Relaxed structures: K8NaLi3P4

In K8NaLi3P4, every P atom was replaced by As or Sb. Each began in the structure of K8NaLi3P4, and the atoms and the lattice relaxed within its symmetry.

K8NaLi3P4 (Imm2), relaxed in r2SCAN (VASP):
{"group": "Imm2", "cell": {"a": 4.953, "b": 21.247, "c": 8.557}, "sites": [["K", "4d", 0, 0.0813, 0.6625], ["K", "4d", 0, 0.1704, 0.3353], ["K", "4d", 0, 0.3308, 0.3312], ["K", "4d", 0, 0.4195, 0.6715], ["Li", "2b", 0, 0.5, 0.0065], ["Li", "4d", 0, 0.2491, 0], ["Na", "2a", 0, 0, 0.9966], ["P", "2a", 0, 0, 0.3418], ["P", "2b", 0, 0.5, 0.3203], ["P", "4d", 0, 0.2512, 0.667]]}

K8NaLi3As4 (Imm2), relaxed in PBEsol (VASP):
{"group": "Imm2", "cell": {"a": 5.039, "b": 21.527, "c": 8.721}, "sites": [["As", "2a", 0, 0, 0.3425], ["As", "2b", 0, 0.5, 0.3203], ["As", "4d", 0, 0.2512, 0.6667], ["K", "4d", 0, 0.0812, 0.6625], ["K", "4d", 0, 0.1707, 0.3351], ["K", "4d", 0, 0.3308, 0.3314], ["K", "4d", 0, 0.4194, 0.6718], ["Li", "2b", 0, 0.5, 0.0048], ["Li", "4d", 0, 0.2492, 0.9999], ["Na", "2a", 0, 0, 0.9975]]}

K8NaLi3Sb4 (Imm2), relaxed in PBEsol (VASP):
{"group": "Imm2", "cell": {"a": 5.332, "b": 22.267, "c": 9.234}, "sites": [["K", "4d", 0, 0.0819, 0.6637], ["K", "4d", 0, 0.1695, 0.335], ["K", "4d", 0, 0.3314, 0.3316], ["K", "4d", 0, 0.4188, 0.6703], ["Li", "2b", 0, 0.5, 0.0028], ["Li", "4d", 0, 0.2493, 0], ["Na", "2a", 0, 0, 0.9986], ["Sb", "2a", 0, 0, 0.3422], ["Sb", "2b", 0, 0.5, 0.3218], ["Sb", "4d", 0, 0.2511, 0.6666]]}

K8NaLi3As4 (Imm2), held on the lattice of K8NaLi3P4, relaxed in r2SCAN (VASP):
{"group": "Imm2", "cell": {"a": 4.965, "b": 21.236, "c": 8.541}, "sites": [["As", "2a", 0, 0, 0.6575], ["As", "2b", 0, 0.5, 0.6788], ["As", "4d", 0, 0.2514, 0.3329], ["K", "4d", 0, 0.0827, 0.3358], ["K", "4d", 0, 0.1688, 0.6646], ["K", "4d", 0, 0.3317, 0.6695], ["K", "4d", 0, 0.4184, 0.3295], ["Li", "2b", 0, 0.5, 0.9958], ["Li", "4d", 0, 0.2489, 0.0008], ["Na", "2a", 0, 0, 0.0018]]}

K8NaLi3As4 (Imm2), held on the lattice of K8NaLi3P4, relaxed in PBEsol (VASP):
{"group": "Imm2", "cell": {"a": 4.912, "b": 21.223, "c": 8.492}, "sites": [["As", "2a", 0, 0, 0.6565], ["As", "2b", 0, 0.5, 0.6797], ["As", "4d", 0, 0.2513, 0.3334], ["K", "4d", 0, 0.0823, 0.3363], ["K", "4d", 0, 0.1695, 0.6647], ["K", "4d", 0, 0.3314, 0.6691], ["K", "4d", 0, 0.4186, 0.3292], ["Li", "2b", 0, 0.5, 0.9965], ["Li", "4d", 0, 0.2491, 0.0004], ["Na", "2a", 0, 0, 0.0013]]}
